Relaxed structures from a DFT study of Si on Al's site at the threading mixed (a+c) dislocation in AlN (P63mc)

They can include metastable forms and reference structures, such as a clean host or a free molecule. Learned potentials proposed many of the starting structures, and made any amorphous part.

The defect in the dipole's cell (Al335N336Si, charge +1), relaxed in r2SCAN:
672
Lattice="18.421 -18.8895 1.8583 18.7425 18.8895 -2.6399 0 0 9.9566" pbc="T T T"
N 22.891 11.658 -1.553
N 16.701 11.754 -1.483
Al 27.49 7.238 -1.392
N 19.825 11.704 -1.437
N 15.284 14.522 -1.386
Al 25.94 9.854 -1.267
N 18.452 14.429 -1.264
N 21.546 14.379 -1.292
Al 13.501 9.947 -1.151
Al 24.436 7.209 -1.079
Al 26.077 4.58 -1.041
Al 15.113 7.207 -1.001
Al 22.874 9.874 -1.005
Al 24.459 12.519 -1.025
N 20.371 17.101 -0.988
N 17.281 17.165 -0.988
Al 18.26 7.218 -0.889
Al 21.368 7.205 -0.914
Al 16.654 9.928 -0.949
Al 19.785 9.9 -0.9
Al 15.135 12.667 -0.948
Al 27.878 2.036 -0.778
Al 16.836 4.517 -0.798
Al 19.959 4.521 -0.77
Al 23.04 4.521 -0.842
Al 18.294 12.607 -0.808
Al 21.401 12.571 -0.833
Al 34.478 0.975 -0.656
Al 31.375 1.264 -0.701
Al 24.837 1.851 -0.672
Al 18.68 1.82 -0.577
Al 21.764 1.82 -0.6
Al 16.94 15.34 -0.621
Al 20.058 15.285 -0.59
Al 29.566 -0.49 -0.545
Al 23.587 -0.88 -0.378
Al 26.655 -0.803 -0.39
N 31.95 4.707 -0.357
Al 18.889 18.009 -0.288
Al 25.459 -3.566 -0.102
Al 9.436 0.452 -0.078
Al 33.463 3.696 -0.105
N 30.398 -4.274 -0.017
Al 6.545 0.773 0.049
N 7.094 4.415 -0.015
Al 28.651 -3.468 0.117
Al 3.486 0.862 0.056
Al 27.194 -6.246 0.193
Al 13.18 -3.683 0.239
N 8.84 7.104 0.307
Al 5.431 3.534 0.387
N 29.046 4.623 0.355
N 10.376 4.272 0.482
N 27.465 7.234 0.489
N 10.412 9.925 0.463
Al 30.362 -6.125 0.55
N 8.718 -4.672 0.634
Al 8.62 3.434 0.601
N 25.907 9.871 0.618
Al 11.771 -6.374 0.717
Al 7.2 6.208 0.703
N 11.969 7.121 0.656
N 7.173 -7.281 0.791
Al 30.617 3.83 0.753
N 26.077 4.554 0.84
N 24.424 7.207 0.808
N 13.523 9.954 0.766
N 32.612 -1.565 0.872
Al 29.042 6.386 0.922
N 15.129 7.198 0.912
N 22.854 9.887 0.887
N 24.413 12.555 0.863
Al 10.261 -9.022 0.987
Al 10.272 -3.878 1.003
N 13.681 4.412 0.965
Al 10.367 6.126 1.045
N 18.271 7.213 1.015
N 21.369 7.202 0.982
N 16.663 9.934 0.959
N 19.779 9.909 1
N 15.152 12.687 0.963
Al 32.209 -3.402 1.072
N 27.926 1.957 1.103
N 16.858 4.497 1.11
N 19.979 4.507 1.13
N 23.054 4.507 1.05
Al 27.48 8.999 1.051
N 18.282 12.629 1.095
N 21.37 12.598 1.064
Al 8.745 -6.419 1.205
N 5.815 -4.579 1.161
N 31.379 1.441 1.188
N 24.867 1.824 1.225
Al 11.942 8.976 1.199
N 29.551 -0.534 1.325
N 34.472 1.044 1.25
N 12.5 1.609 1.329
N 15.607 1.761 1.316
N 18.704 1.801 1.325
N 21.791 1.802 1.3
Al 25.99 6.344 1.315
N 20.008 15.322 1.311
N 16.901 15.37 1.285
Al 27.647 3.75 1.406
Al 13.559 6.26 1.419
Al 24.41 8.983 1.371
Al 13.521 11.789 1.359
N 7.786 -1.973 1.493
N 20.529 -0.908 1.537
N 23.611 -0.9 1.522
N 26.67 -0.837 1.504
Al 12.165 3.438 1.542
Al 22.931 6.307 1.544
Al 15.078 9.027 1.458
Al 21.331 8.992 1.549
Al 22.907 11.652 1.535
N 4.713 -1.838 1.596
N 11.313 -1.338 1.63
N 14.351 -0.999 1.637
N 17.442 -0.92 1.572
Al 34.247 -0.795 1.587
Al 24.622 3.634 1.641
Al 16.716 6.317 1.596
Al 19.84 6.314 1.632
Al 18.221 9.018 1.577
Al 16.689 11.735 1.586
Al 19.824 11.692 1.642
N 18.841 18.052 1.61
N 22.322 -14.39 1.712
N 19.21 -14.341 1.731
Al 7.379 -3.754 1.724
N 22.353 -3.619 1.741
Al 31.308 -0.499 1.721
Al 15.324 3.583 1.718
Al 15.256 14.469 1.676
N 19.251 -3.615 1.761
N 25.486 -3.592 1.806
N 9.41 0.484 1.786
Al 18.453 3.615 1.776
Al 21.552 3.613 1.752
N 33.377 3.796 1.761
Al 18.432 14.399 1.81
Al 21.534 14.356 1.791
Al 18.829 -17.985 1.938
N 16.185 -14.262 1.904
N 20.937 -11.686 1.879
N 24.083 -11.735 1.935
N 22.555 -9.019 1.942
N 20.947 -6.316 1.884
N 24.073 -6.32 1.923
N 16.179 -3.636 1.87
N 6.551 0.814 1.939
Al 23.368 0.917 1.94
Al 26.459 0.994 1.873
Al 29.531 1.352 1.886
N 17.847 -11.642 1.985
N 19.438 -8.99 1.968
N 17.85 -6.308 1.969
Al 4.385 -3.648 1.972
N 28.67 -3.473 2.012
Al 14.128 0.832 2.011
N 3.5 0.894 1.955
Al 17.198 0.897 1.993
Al 20.282 0.906 1.977
Al 33.022 2.017 2.016
N 16.352 -8.977 2.142
N 25.7 -9.025 2.063
N 27.223 -6.258 2.102
N 13.154 -3.763 2.106
Al 17.27 17.126 2.088
Al 20.351 17.071 2.087
Al 20.736 -15.301 2.215
N 14.784 -6.344 2.194
Al 19.021 -1.802 2.213
Al 22.105 -1.801 2.188
Al 25.195 -1.764 2.198
Al 28.282 -1.637 2.187
Al 11.171 0.521 2.174
Al 17.683 -15.265 2.308
N 14.793 -11.6 2.267
Al 15.948 -1.825 2.286
Al 9.477 -1.479 2.327
Al 6.334 -1.022 2.273
Al 3.231 -0.929 2.326
N 5.449 3.57 2.294
Al 22.48 -12.618 2.429
Al 20.821 -4.506 2.384
Al 23.941 -4.498 2.407
Al 12.896 -1.971 2.397
Al 19.385 -12.581 2.46
Al 20.992 -9.901 2.52
N 13.277 -8.978 2.466
Al 19.413 -7.196 2.533
Al 22.514 -7.21 2.502
N 30.41 -6.123 2.473
Al 17.746 -4.504 2.46
N 8.631 3.435 2.49
N 30.448 3.704 2.531
Al 17.912 -9.873 2.631
Al 24.112 -9.929 2.561
Al 25.653 -7.195 2.607
N 11.721 -6.351 2.596
Al 27.118 -4.414 2.553
Al 8.186 1.592 2.645
N 7.227 6.226 2.613
Al 16.343 -12.53 2.667
N 11.75 -11.608 2.694
Al 16.353 -7.197 2.702
Al 14.722 -4.551 2.66
Al 5.104 1.739 2.651
Al 2.019 1.798 2.655
Al 27.252 -9.944 2.755
N 10.146 -3.671 2.775
N 28.979 6.34 2.806
Al 14.855 -9.843 2.9
N 10.217 -9.007 2.869
Al 28.804 -7.115 2.867
Al 31.975 4.609 2.851
N 27.433 8.969 2.936
Al 13.302 -7.207 3.022
N 32.164 -3.407 2.957
Al 7.1 4.375 3.048
N 10.422 6.128 2.968
Al 13.332 -12.462 3.067
N 8.692 -6.371 3.085
Al 11.705 -4.559 3.109
Al 30.432 -4.293 3.067
N 11.977 8.966 3.116
N 25.937 6.31 3.201
Al 11.799 -9.855 3.287
N 27.542 3.678 3.273
N 13.587 6.246 3.33
N 24.374 8.966 3.261
N 13.546 11.8 3.276
N 12.144 3.449 3.434
N 22.892 6.282 3.439
Al 8.812 7.09 3.367
N 15.095 9.026 3.369
N 21.312 8.986 3.446
N 22.89 11.658 3.425
Al 10.267 -7.253 3.458
N 34.212 -0.753 3.478
N 24.558 3.592 3.534
Al 29.125 4.593 3.497
N 16.712 6.304 3.502
N 19.817 6.297 3.533
N 18.218 9.018 3.481
Al 10.385 9.915 3.525
N 19.824 11.706 3.541
N 16.701 11.756 3.495
N 7.28 -3.671 3.591
N 31.298 -0.493 3.591
N 15.303 3.562 3.625
Al 10.425 4.3 3.568
Al 27.496 7.225 3.583
N 15.284 14.526 3.593
N 18.42 3.589 3.68
N 21.506 3.581 3.652
Al 11.952 7.129 3.716
Al 25.941 9.85 3.711
N 18.45 14.435 3.716
N 21.545 14.381 3.686
N 18.836 -17.947 3.839
Al 8.834 -4.631 3.751
N 23.321 0.878 3.841
N 26.413 0.948 3.775
N 29.488 1.302 3.765
Al 13.501 9.948 3.827
Al 7.221 -7.264 3.889
N 4.318 -3.603 3.864
Al 32.623 -1.641 3.942
N 14.101 0.797 3.907
N 17.163 0.863 3.892
N 20.239 0.872 3.878
N 33.006 2.067 3.9
Al 26.07 4.58 3.937
Al 24.436 7.209 3.899
N 11.152 0.551 4.05
Al 13.658 4.454 4.026
Al 15.113 7.208 3.977
Al 16.653 9.929 4.029
Al 22.874 9.874 3.973
Al 24.459 12.518 3.954
Al 15.135 12.669 4.03
N 20.369 17.104 3.99
N 17.276 17.181 3.993
N 20.742 -15.272 4.118
N 18.98 -1.837 4.112
N 22.068 -1.835 4.09
N 25.165 -1.804 4.101
N 28.25 -1.692 4.083
Al 23.037 4.521 4.135
Al 18.259 7.219 4.089
Al 21.367 7.205 4.064
Al 19.784 9.901 4.078
Al 21.401 12.572 4.146
N 17.662 -15.23 4.203
N 15.907 -1.865 4.183
N 9.421 -1.38 4.229
N 6.275 -0.969 4.175
N 3.174 -0.882 4.226
Al 31.349 1.3 4.236
Al 27.865 2.027 4.198
Al 16.836 4.517 4.18
Al 19.958 4.521 4.208
Al 18.293 12.61 4.17
N 22.489 -12.596 4.331
Al 5.828 -4.601 4.257
N 20.792 -4.53 4.284
N 23.927 -4.52 4.314
N 12.878 -2.027 4.276
Al 34.462 0.991 4.315
Al 24.833 1.85 4.303
N 19.376 -12.564 4.357
N 20.983 -9.895 4.419
N 19.386 -7.208 4.429
N 22.504 -7.218 4.406
N 17.703 -4.535 4.354
Al 29.57 -0.5 4.411
Al 12.502 1.674 4.399
Al 15.59 1.792 4.39
Al 18.679 1.82 4.401
Al 21.763 1.82 4.377
Al 16.938 15.348 4.358
Al 20.058 15.287 4.389
N 17.885 -9.872 4.523
N 24.121 -9.924 4.469
N 25.664 -7.206 4.52
N 14.66 -4.59 4.544
N 27.121 -4.446 4.47
N 8.133 1.654 4.536
Al 17.358 -17.043 4.572
N 16.31 -12.516 4.552
N 16.307 -7.217 4.592
Al 7.735 -2.046 4.591
Al 17.424 -0.895 4.649
Al 20.506 -0.89 4.613
Al 23.586 -0.881 4.6
Al 26.655 -0.806 4.586
N 1.968 1.84 4.555
N 5.058 1.786 4.551
N 27.28 -9.952 4.672
Al 4.685 -1.872 4.673
Al 11.285 -1.216 4.724
Al 14.338 -0.955 4.713
N 31.875 4.656 4.716
Al 18.889 18.012 4.693
Al 19.246 -14.374 4.817
Al 22.345 -14.419 4.787
N 14.81 -9.865 4.785
N 28.838 -7.129 4.786
Al 19.236 -3.597 4.839
Al 22.33 -3.601 4.814
N 13.268 -12.509 4.939
N 13.245 -7.241 4.906
Al 25.458 -3.568 4.875
Al 9.435 0.452 4.901
Al 33.411 3.707 4.914
Al 16.209 -14.313 4.989
Al 20.954 -11.699 4.958
Al 24.08 -11.748 5.004
Al 19.45 -8.987 5.05
Al 22.551 -9.016 5.016
Al 20.939 -6.304 4.961
Al 24.054 -6.307 4.996
N 11.622 -4.64 4.978
N 30.398 -4.271 4.962
Al 16.177 -3.608 4.955
Al 6.544 0.774 5.027
Al 3.484 0.863 5.034
N 7.092 4.415 4.963
Al 17.882 -11.656 5.073
Al 25.681 -9.026 5.13
Al 17.855 -6.294 5.054
Al 28.647 -3.468 5.092
N 11.75 -9.89 5.169
Al 16.38 -8.974 5.235
Al 27.194 -6.247 5.171
Al 13.18 -3.685 5.217
N 10.209 -7.288 5.338
Al 14.804 -6.321 5.289
N 8.839 7.103 5.285
Al 14.838 -11.627 5.366
Al 5.428 3.534 5.365
N 29.046 4.565 5.371
N 10.412 9.924 5.442
Al 30.361 -6.125 5.528
N 10.375 4.272 5.46
N 27.464 7.222 5.462
Al 13.318 -8.985 5.559
N 8.717 -4.673 5.612
Al 8.619 3.434 5.578
N 11.968 7.121 5.634
N 25.908 9.867 5.597
Al 11.77 -6.376 5.696
Al 7.199 6.208 5.681
N 13.523 9.953 5.744
Al 11.799 -11.632 5.797
N 7.173 -7.283 5.77
Al 30.613 3.718 5.77
N 26.061 4.553 5.819
N 24.423 7.206 5.787
N 24.414 12.553 5.841
N 32.615 -1.556 5.853
N 13.68 4.412 5.944
Al 29.038 6.357 5.885
N 15.128 7.197 5.89
N 16.663 9.934 5.937
N 22.854 9.886 5.866
N 15.152 12.686 5.94
Al 10.261 -9.026 5.967
Al 10.272 -3.88 5.982
Al 32.206 -3.402 6.047
N 23.048 4.507 6.029
Al 10.367 6.126 6.023
N 18.27 7.213 5.994
N 21.368 7.202 5.96
Al 27.481 8.99 6.026
N 19.779 9.909 5.978
N 21.371 12.597 6.042
N 5.814 -4.579 6.139
N 31.295 1.582 6.139
N 27.908 1.939 6.088
N 16.857 4.497 6.088
N 19.977 4.507 6.109
N 18.282 12.628 6.073
Al 8.745 -6.42 6.184
N 34.428 1.088 6.234
N 24.861 1.823 6.203
Al 11.942 8.976 6.177
N 29.559 -0.561 6.291
N 12.5 1.609 6.307
N 15.607 1.761 6.294
N 18.703 1.801 6.304
N 21.789 1.802 6.278
Al 25.988 6.342 6.294
Al 24.41 8.983 6.35
Al 13.521 11.788 6.337
N 20.008 15.321 6.289
N 16.901 15.368 6.262
Al 27.619 3.734 6.373
Al 13.559 6.26 6.397
Al 15.078 9.026 6.436
N 17.306 -16.999 6.47
N 7.786 -1.973 6.472
N 20.529 -0.909 6.515
N 23.611 -0.901 6.5
N 26.672 -0.841 6.484
Al 12.164 3.438 6.521
Al 22.929 6.307 6.522
Al 21.331 8.992 6.528
Al 22.908 11.652 6.513
N 4.712 -1.838 6.574
N 11.313 -1.338 6.609
N 14.351 -0.999 6.615
N 17.442 -0.92 6.551
Al 34.243 -0.776 6.566
Al 24.612 3.633 6.62
Al 16.716 6.317 6.574
Al 19.839 6.314 6.611
Al 18.22 9.018 6.555
Al 16.689 11.734 6.564
Al 19.824 11.691 6.62
N 18.843 18.052 6.589
N 22.316 -14.39 6.691
N 19.197 -14.342 6.714
Al 7.379 -3.755 6.703
N 19.25 -3.616 6.739
N 22.352 -3.62 6.719
Al 31.307 -0.523 6.699
Al 15.324 3.582 6.697
Al 21.548 3.612 6.731
Al 15.256 14.467 6.654
N 16.178 -3.637 6.848
N 25.485 -3.595 6.784
N 9.409 0.483 6.765
Al 29.473 1.259 6.848
Al 18.452 3.615 6.754
Al 18.433 14.397 6.788
Al 21.534 14.355 6.769
Al 18.824 -17.984 6.916
N 16.138 -14.278 6.887
N 20.933 -11.688 6.858
N 24.081 -11.736 6.913
N 19.435 -8.992 6.946
N 22.554 -9.02 6.92
N 17.848 -6.31 6.948
N 20.946 -6.317 6.862
N 24.072 -6.321 6.901
Al 4.385 -3.648 6.95
N 6.55 0.814 6.917
N 3.496 0.894 6.933
Al 23.363 0.916 6.918
Al 26.44 0.986 6.857
N 33.307 3.872 6.865
N 17.839 -11.646 6.964
N 25.699 -9.026 7.041
N 28.668 -3.478 6.99
Al 14.128 0.832 6.989
Al 17.198 0.897 6.971
Al 20.28 0.906 6.955
Al 32.978 2.041 7.031
N 16.348 -8.983 7.124
N 27.222 -6.26 7.081
N 13.154 -3.764 7.085
Al 17.273 17.12 7.065
Al 20.352 17.07 7.067
Al 20.728 -15.302 7.192
N 14.783 -6.345 7.173
Al 19.021 -1.803 7.191
Al 22.105 -1.802 7.167
Al 25.193 -1.769 7.177
Al 28.279 -1.651 7.171
Al 11.17 0.521 7.152
Al 17.66 -15.266 7.277
N 14.771 -11.617 7.252
Al 15.948 -1.825 7.265
Al 9.477 -1.479 7.306
Al 6.334 -1.022 7.251
Al 3.231 -0.929 7.304
N 5.446 3.569 7.272
Al 19.38 -12.582 7.438
Al 22.478 -12.619 7.407
N 13.274 -8.98 7.442
Al 17.745 -4.505 7.438
Al 20.821 -4.507 7.362
Al 23.94 -4.499 7.385
Al 12.896 -1.972 7.375
Al 20.99 -9.902 7.498
Al 24.111 -9.93 7.54
Al 19.412 -7.197 7.511
Al 22.513 -7.211 7.48
N 30.41 -6.125 7.451
Al 27.117 -4.418 7.533
N 8.63 3.435 7.467
Al 16.329 -12.534 7.636
Al 17.909 -9.876 7.609
Al 25.653 -7.196 7.585
N 11.72 -6.352 7.574
Al 14.722 -4.552 7.638
Al 8.185 1.592 7.623
Al 5.103 1.739 7.63
Al 2.016 1.798 7.634
N 30.539 3.871 7.568
N 7.226 6.226 7.591
N 11.748 -11.619 7.685
Al 27.252 -9.944 7.733
Al 16.351 -7.201 7.681
N 10.216 -9.01 7.849
Al 28.804 -7.117 7.845
N 10.146 -3.672 7.753
Si 31.962 4.688 7.833
N 28.967 6.371 7.766
Al 14.847 -9.855 7.871
N 32.163 -3.408 7.931
N 10.422 6.128 7.946
N 27.432 8.977 7.912
Al 13.307 -12.51 8.03
Al 13.302 -7.21 7.999
Al 30.433 -4.296 8.046
Al 7.099 4.375 8.026
N 8.692 -6.373 8.063
Al 11.705 -4.56 8.087
N 11.977 8.966 8.094
N 27.557 3.682 8.238
N 25.939 6.312 8.182
N 24.375 8.966 8.239
Al 11.797 -9.862 8.26
N 13.587 6.245 8.308
Al 8.812 7.09 8.345
N 15.095 9.025 8.347
N 13.546 11.799 8.254
Al 10.266 -7.256 8.435
N 12.145 3.449 8.413
N 22.893 6.282 8.417
N 21.313 8.985 8.424
N 34.217 -0.756 8.452
N 24.564 3.593 8.513
Al 10.426 4.3 8.547
Al 29.098 4.648 8.459
N 16.713 6.303 8.48
N 19.818 6.297 8.511
N 18.219 9.018 8.459
Al 10.385 9.915 8.504
N 7.28 -3.672 8.569
N 31.299 -0.498 8.554
N 15.303 3.562 8.603
N 21.508 3.581 8.631
Al 8.834 -4.632 8.729
N 29.512 1.321 8.731
N 18.421 3.589 8.658
Al 11.952 7.129 8.694
N 18.824 -17.942 8.819
N 4.319 -3.604 8.842
N 23.324 0.879 8.819
N 26.422 0.954 8.756
Al 7.221 -7.267 8.866
Al 32.626 -1.646 8.923
N 14.101 0.798 8.885
N 17.163 0.863 8.871
N 20.24 0.872 8.856
N 33.013 2.044 8.892
N 11.152 0.551 9.028
Al 13.658 4.454 9.004
N 20.735 -15.273 9.095
N 18.981 -1.837 9.091
N 22.069 -1.834 9.068
N 25.166 -1.802 9.078
N 28.254 -1.685 9.061
N 17.637 -15.222 9.175
Al 5.829 -4.603 9.235
N 15.908 -1.865 9.161
N 9.421 -1.381 9.208
N 6.275 -0.969 9.153
N 3.175 -0.883 9.204
N 19.374 -12.563 9.334
N 22.488 -12.596 9.309
N 17.703 -4.535 9.332
N 20.792 -4.529 9.262
N 23.927 -4.519 9.293
N 12.878 -2.026 9.254
N 20.982 -9.895 9.398
N 24.121 -9.924 9.448
N 19.386 -7.207 9.407
N 22.505 -7.218 9.384
N 27.122 -4.444 9.449
Al 12.502 1.674 9.377
Al 15.59 1.792 9.368
N 16.31 -12.503 9.522
N 17.885 -9.869 9.501
N 25.664 -7.205 9.499
N 14.661 -4.588 9.522
N 8.133 1.654 9.514
N 1.971 1.84 9.533
N 5.059 1.786 9.529
Al 17.349 -17.034 9.554
N 16.307 -7.216 9.569
Al 7.735 -2.047 9.569
Al 17.424 -0.895 9.628
Al 20.506 -0.89 9.592
N 27.28 -9.952 9.65
Al 4.686 -1.873 9.652
Al 11.285 -1.216 9.703
Al 14.338 -0.955 9.691
Al 19.242 -14.373 9.793
Al 22.343 -14.419 9.764
N 14.805 -9.865 9.758
N 28.838 -7.13 9.764
Al 19.237 -3.596 9.817
Al 22.331 -3.601 9.793
N 13.279 -12.544 9.95
Al 20.954 -11.699 9.936
N 13.246 -7.239 9.884
Al 20.939 -6.303 9.94
Al 16.177 -3.608 9.933
Al 16.226 -14.284 9.991
Al 24.08 -11.748 9.982
Al 19.451 -8.985 10.028
Al 22.551 -9.016 9.995
Al 17.855 -6.293 10.032
Al 24.054 -6.306 9.974
N 11.622 -4.638 9.956
Al 17.888 -11.651 10.051
N 11.758 -9.887 10.143
Al 25.681 -9.026 10.109
Al 16.379 -8.972 10.21
Al 14.86 -11.613 10.349
N 10.211 -7.286 10.315
Al 14.805 -6.318 10.267
Al 13.32 -8.979 10.54
Al 11.777 -11.613 10.78
N 17.311 -16.996 11.448
